Relaxed surfaces of CaBi4O9 (P2/c)

Miller indices refer to the conventional cell with roughly a = 8.2 Å, b = 5.7 Å, c = 11.5 Å, beta = 130.0°. A slab's termination, or an adsorbate's site, needn't be the most stable one. Unless it was free, the lattice is the bulk crystal's, which may come from another functional.

A (111) slab with H added as an adsorbate (24 Bi, 6 Ca, 1 H and 54 O atoms, net moment 1 μB), relaxed in r2SCAN with the first 53 atoms held:
85
Lattice="10.0333 0 0 -2.7725 12.4518 0 0 0 23.8193" pbc="T T F"
O 6.889 11.224 6.111
O 5.246 4.46 6.285
O 7.616 1.25 6.374
O 2.698 6.495 6.366
O 0.53 9.236 6.395
O 8.546 5.121 6.738
O 3.557 10.393 6.902
O 6.441 7.496 7.015
O 4.075 0.045 7.142
Bi 7.817 9.613 7.246
O 3.277 2.704 7.262
Bi 8.929 2.958 7.287
Bi 3.331 4.726 7.251
Bi 5.274 11.87 7.264
Bi 1.991 0.641 7.441
Bi 6.652 5.525 7.441
Bi 0.703 6.862 7.392
Ca 5.521 1.823 7.496
Ca 4.268 8.174 7.505
Bi 1.557 10.488 7.551
O 7.051 3.409 8.138
O 1.494 5.009 8.234
O -0.744 11.046 8.196
O 9.632 0.66 8.31
O 5.95 10.052 8.252
O 4.6 5.836 8.441
O 1.93 8.325 8.508
O 6.834 0.104 8.741
O 7.136 5.811 9.514
O 2.057 1.078 9.573
O -0.515 3.118 9.565
O 1.802 10.719 9.641
O -0.052 6.758 9.692
O 4.207 8.227 9.869
O 8 9.062 9.923
O 5.133 1.832 9.961
Bi -0.093 1.174 10.344
O 3.179 4.06 10.336
Bi 7.376 3.473 10.601
Ca 1 4.835 10.598
Bi 2.236 8.649 10.601
Bi 5.945 9.689 10.587
Bi 4.568 6.108 10.732
Bi 8.277 7.147 10.718
Ca -0.521 10.961 10.721
Bi 3.137 12.323 10.718
Bi 3.345 2.171 10.976
O 7.334 11.737 10.983
O 8.152 1.513 11.358
O 2.513 6.734 11.396
O 6.306 7.57 11.45
O 0.532 9.039 11.627
O 3.767 0.227 11.754
O 8.731 5.069 11.548
O 1.22 2.25 11.766
O 3.375 9.988 11.801
O 6.813 3.517 12.831
O -1.445 7.445 12.83
O 5.913 9.961 12.886
O 3.867 2.659 12.959
O 1.297 4.716 13.112
O 4.563 5.723 13.072
O -1.02 10.747 13.062
O 3.456 12.416 13.175
Bi 8.66 5.108 13.766
Ca 6.216 7.642 13.836
Ca 7.815 1.466 13.892
Bi 1.317 2.724 13.916
Bi -0.214 8.954 13.854
Bi 3.84 10.285 13.877
Bi 4.353 0.43 14.021
Bi 2.683 6.134 14.033
O 0.026 0.599 14.096
Bi 5.264 3.952 14.143
Bi 7.179 11.048 14.092
O 9.313 3.172 14.336
O 4.074 8.33 14.322
O 1.932 10.677 14.536
O 6.745 5.433 14.778
O 5.689 2.095 14.968
O 7.819 9.294 14.97
O 5.242 11.372 15.019
O 3.54 4.51 15.185
O -0.173 6.367 15.169
H -0.549 6.308 16.057

A (111) slab with H added as an adsorbate (24 Bi, 6 Ca, 1 H and 54 O atoms, net moment 1 μB), relaxed in r2SCAN with the first 53 atoms held:
85
Lattice="10.0333 0 0 -2.7725 12.4518 0 0 0 23.8193" pbc="T T F"
O 6.889 11.224 6.111
O 5.246 4.46 6.285
O 7.616 1.25 6.374
O 2.698 6.495 6.366
O 0.53 9.236 6.395
O 8.546 5.121 6.738
O 3.557 10.393 6.902
O 6.441 7.496 7.015
O 4.075 0.045 7.142
Bi 7.817 9.613 7.246
O 3.277 2.704 7.262
Bi 8.929 2.958 7.287
Bi 3.331 4.726 7.251
Bi 5.274 11.87 7.264
Bi 1.991 0.641 7.441
Bi 6.652 5.525 7.441
Bi 0.703 6.862 7.392
Ca 5.521 1.823 7.496
Ca 4.268 8.174 7.505
Bi 1.557 10.488 7.551
O 7.051 3.409 8.138
O 1.494 5.009 8.234
O -0.744 11.046 8.196
O 9.632 0.66 8.31
O 5.95 10.052 8.252
O 4.6 5.836 8.441
O 1.93 8.325 8.508
O 6.834 0.104 8.741
O 7.136 5.811 9.514
O 2.057 1.078 9.573
O -0.515 3.118 9.565
O 1.802 10.719 9.641
O -0.052 6.758 9.692
O 4.207 8.227 9.869
O 8 9.062 9.923
O 5.133 1.832 9.961
Bi -0.093 1.174 10.344
O 3.179 4.06 10.336
Bi 7.376 3.473 10.601
Ca 1 4.835 10.598
Bi 2.236 8.649 10.601
Bi 5.945 9.689 10.587
Bi 4.568 6.108 10.732
Bi 8.277 7.147 10.718
Ca -0.521 10.961 10.721
Bi 3.137 12.323 10.718
Bi 3.345 2.171 10.976
O 7.334 11.737 10.983
O 8.152 1.513 11.358
O 2.513 6.734 11.396
O 6.306 7.57 11.45
O 0.532 9.039 11.627
O 3.767 0.227 11.754
O 1.21 2.279 11.731
O 8.688 5.026 11.658
O 3.412 9.983 11.78
O 6.431 3.111 12.626
O -1.391 7.403 12.772
O 5.998 10.079 12.943
O 3.662 2.727 13.012
O 4.519 5.801 13.026
O 1.168 4.779 13.114
O -0.65 10.954 13.328
O 3.27 12.326 13.261
Bi -1.078 5.292 13.745
Ca 7.704 1.439 13.825
Ca 6.285 7.677 13.802
O -0.084 0.766 13.888
Bi 1.186 2.657 13.885
Bi 3.913 10.3 13.856
Bi 1.158 12.319 13.914
Bi 5.215 4.009 13.953
Bi -0.148 8.835 13.969
Bi 2.655 6.197 14.053
O 9.161 3.29 14.184
O 6.921 5.429 14.311
O 4.109 8.328 14.282
Bi 7.238 11.133 14.304
O 1.903 10.406 14.496
O 7.915 9.109 14.858
O -0.09 6.514 14.974
O 5.159 11.431 15.084
O 5.931 2.45 15.245
O 3.673 4.618 15.195
H 5.817 2.671 16.176

A (111) slab (24 Bi, 6 Ca and 54 O atoms), relaxed in r2SCAN with the first 53 atoms held:
84
Lattice="10.0333 0 0 -2.7725 12.4518 0 0 0 23.8193" pbc="T T F"
O 6.889 11.224 6.111
O 5.246 4.46 6.285
O 7.616 1.25 6.374
O 2.698 6.495 6.366
O 0.53 9.236 6.395
O 8.546 5.121 6.738
O 3.557 10.393 6.902
O 6.441 7.496 7.015
O 4.075 0.045 7.142
Bi 7.817 9.613 7.246
O 3.277 2.704 7.262
Bi 8.929 2.958 7.287
Bi 3.331 4.726 7.251
Bi 5.274 11.87 7.264
Bi 1.991 0.641 7.441
Bi 6.652 5.525 7.441
Bi 0.703 6.862 7.392
Ca 5.521 1.823 7.496
Ca 4.268 8.174 7.505
Bi 1.557 10.488 7.551
O 7.051 3.409 8.138
O 1.494 5.009 8.234
O -0.744 11.046 8.196
O 9.632 0.66 8.31
O 5.95 10.052 8.252
O 4.6 5.836 8.441
O 1.93 8.325 8.508
O 6.834 0.104 8.741
O 7.136 5.811 9.514
O 2.057 1.078 9.573
O -0.515 3.118 9.565
O 1.802 10.719 9.641
O -0.052 6.758 9.692
O 4.207 8.227 9.869
O 8 9.062 9.923
O 5.133 1.832 9.961
Bi -0.093 1.174 10.344
O 3.179 4.06 10.336
Bi 7.376 3.473 10.601
Ca 1 4.835 10.598
Bi 2.236 8.649 10.601
Bi 5.945 9.689 10.587
Bi 4.568 6.108 10.732
Bi 8.277 7.147 10.718
Ca -0.521 10.961 10.721
Bi 3.137 12.323 10.718
Bi 3.345 2.171 10.976
O 7.334 11.737 10.983
O 8.152 1.513 11.358
O 2.513 6.734 11.396
O 6.306 7.57 11.45
O 0.532 9.039 11.627
O 3.767 0.227 11.754
O 1.195 2.268 11.745
O 8.71 5.078 11.677
O 3.376 9.986 11.805
O 6.447 3.23 12.577
O -1.447 7.47 12.811
O 5.914 9.962 12.878
O 3.647 2.692 13.007
O 1.229 4.752 13.12
O 4.568 5.748 13.066
O -1.013 10.786 13.082
O 3.46 12.387 13.179
Ca 7.764 1.514 13.833
Bi -1.084 5.31 13.768
Ca 6.243 7.625 13.813
Bi 1.264 2.712 13.875
Bi -0.223 8.937 13.928
Bi 3.862 10.274 13.879
Bi 4.354 0.384 14.034
O -0.022 0.642 14.058
Bi 5.235 3.923 14.05
Bi 2.699 6.185 14.069
Bi 7.184 11.074 14.064
O 9.21 3.301 14.167
O 4.074 8.305 14.31
O 6.953 5.401 14.41
O 1.969 10.677 14.589
O 5.663 2.094 14.948
O -0.06 6.557 14.93
O 7.817 9.306 14.951
O 5.268 11.344 15.031
O 3.624 4.574 15.204

A (111) slab (24 Bi, 6 Ca and 54 O atoms), relaxed in HSE06+D4 with the first 53 atoms held:
84
Lattice="10.0333 0 0 -2.7725 12.4518 0 0 0 23.8193" pbc="T T F"
O 6.889 11.224 6.111
O 5.246 4.46 6.285
O 7.616 1.25 6.374
O 2.698 6.495 6.366
O 0.53 9.236 6.395
O 8.546 5.121 6.738
O 3.557 10.393 6.902
O 6.441 7.496 7.015
O 4.075 0.045 7.142
Bi 7.817 9.613 7.246
O 3.277 2.704 7.262
Bi 8.929 2.958 7.287
Bi 3.331 4.726 7.251
Bi 5.274 11.87 7.264
Bi 1.991 0.641 7.441
Bi 6.652 5.525 7.441
Bi 0.703 6.862 7.392
Ca 5.521 1.823 7.496
Ca 4.268 8.174 7.505
Bi 1.557 10.488 7.551
O 7.051 3.409 8.138
O 1.494 5.009 8.234
O -0.744 11.046 8.196
O 9.632 0.66 8.31
O 5.95 10.052 8.252
O 4.6 5.836 8.441
O 1.93 8.325 8.508
O 6.834 0.104 8.741
O 7.136 5.811 9.514
O 2.057 1.078 9.573
O -0.515 3.118 9.565
O 1.802 10.719 9.641
O -0.052 6.758 9.692
O 4.207 8.227 9.869
O 8 9.062 9.923
O 5.133 1.832 9.961
Bi -0.093 1.174 10.344
O 3.179 4.06 10.336
Bi 7.376 3.473 10.601
Ca 1 4.835 10.598
Bi 2.236 8.649 10.601
Bi 5.945 9.689 10.587
Bi 4.568 6.108 10.732
Bi 8.277 7.147 10.718
Ca -0.521 10.961 10.721
Bi 3.137 12.323 10.718
Bi 3.345 2.171 10.976
O 7.334 11.737 10.983
O 8.152 1.513 11.358
O 2.513 6.734 11.396
O 6.306 7.57 11.45
O 0.532 9.039 11.627
O 3.767 0.227 11.754
O 1.202 2.221 11.73
O 8.698 5.088 11.676
O 3.361 9.981 11.782
O 6.422 3.283 12.542
O -1.457 7.475 12.775
O 5.894 9.977 12.836
O 3.649 2.667 12.975
O 1.294 4.706 13.048
O 4.548 5.713 13.031
O -1.049 10.776 13.067
O 3.473 12.373 13.177
Bi -1.149 5.299 13.735
Ca 7.748 1.545 13.788
Bi 1.263 2.729 13.823
Ca 6.218 7.626 13.789
Bi 3.845 10.246 13.837
Bi -0.248 8.96 13.856
Bi 4.362 0.351 13.983
O -0.083 0.583 14.05
Bi 5.201 3.915 14.008
Bi 2.669 6.15 13.996
Bi 7.14 11.049 14.042
O 9.213 3.313 14.082
O 4.055 8.297 14.23
O 6.928 5.397 14.377
O 1.947 10.648 14.478
O 5.663 2.122 14.889
O -0.037 6.46 14.856
O 7.783 9.308 14.898
O 5.232 11.215 15.027
O 3.605 4.553 15.138

A (111) slab with H added as an adsorbate (24 Bi, 6 Ca, 1 H and 54 O atoms, net moment 1 μB), relaxed in HSE06+D4 with the first 53 atoms held:
85
Lattice="10.0333 0 0 -2.7725 12.4518 0 0 0 23.8193" pbc="T T F"
O 6.889 11.224 6.111
O 5.246 4.46 6.285
O 7.616 1.25 6.374
O 2.698 6.495 6.366
O 0.53 9.236 6.395
O 8.546 5.121 6.738
O 3.557 10.393 6.902
O 6.441 7.496 7.015
O 4.075 0.045 7.142
Bi 7.817 9.613 7.246
O 3.277 2.704 7.262
Bi 8.929 2.958 7.287
Bi 3.331 4.726 7.251
Bi 5.274 11.87 7.264
Bi 1.991 0.641 7.441
Bi 6.652 5.525 7.441
Bi 0.703 6.862 7.392
Ca 5.521 1.823 7.496
Ca 4.268 8.174 7.505
Bi 1.557 10.488 7.551
O 7.051 3.409 8.138
O 1.494 5.009 8.234
O -0.744 11.046 8.196
O 9.632 0.66 8.31
O 5.95 10.052 8.252
O 4.6 5.836 8.441
O 1.93 8.325 8.508
O 6.834 0.104 8.741
O 7.136 5.811 9.514
O 2.057 1.078 9.573
O -0.515 3.118 9.565
O 1.802 10.719 9.641
O -0.052 6.758 9.692
O 4.207 8.227 9.869
O 8 9.062 9.923
O 5.133 1.832 9.961
Bi -0.093 1.174 10.344
O 3.179 4.06 10.336
Bi 7.376 3.473 10.601
Ca 1 4.835 10.598
Bi 2.236 8.649 10.601
Bi 5.945 9.689 10.587
Bi 4.568 6.108 10.732
Bi 8.277 7.147 10.718
Ca -0.521 10.961 10.721
Bi 3.137 12.323 10.718
Bi 3.345 2.171 10.976
O 7.334 11.737 10.983
O 8.152 1.513 11.358
O 2.513 6.734 11.396
O 6.306 7.57 11.45
O 0.532 9.039 11.627
O 3.767 0.227 11.754
O 8.718 5.076 11.544
O 1.225 2.209 11.749
O 3.358 9.982 11.784
O 6.779 3.542 12.789
O -1.45 7.455 12.788
O 5.896 9.971 12.843
O 3.862 2.648 12.927
O 1.351 4.676 13.05
O 4.551 5.691 13.033
O -1.055 10.737 13.034
O 3.455 12.406 13.148
Bi 8.595 5.091 13.727
Ca 7.805 1.465 13.843
Ca 6.196 7.651 13.812
Bi -0.244 8.963 13.8
Bi 3.827 10.273 13.836
Bi 1.297 2.726 13.861
Bi 4.363 0.413 13.977
Bi 2.676 6.105 13.967
Bi 7.148 11.036 14.043
O -0.009 0.558 14.068
Bi 5.24 3.94 14.099
O 9.299 3.18 14.237
O 4.066 8.338 14.265
O 1.938 10.675 14.474
O 6.709 5.412 14.736
O 5.691 2.112 14.906
O 7.779 9.309 14.913
O 5.216 11.315 14.97
O 3.543 4.5 15.125
O -0.169 6.294 15.087
H -0.495 6.213 15.989
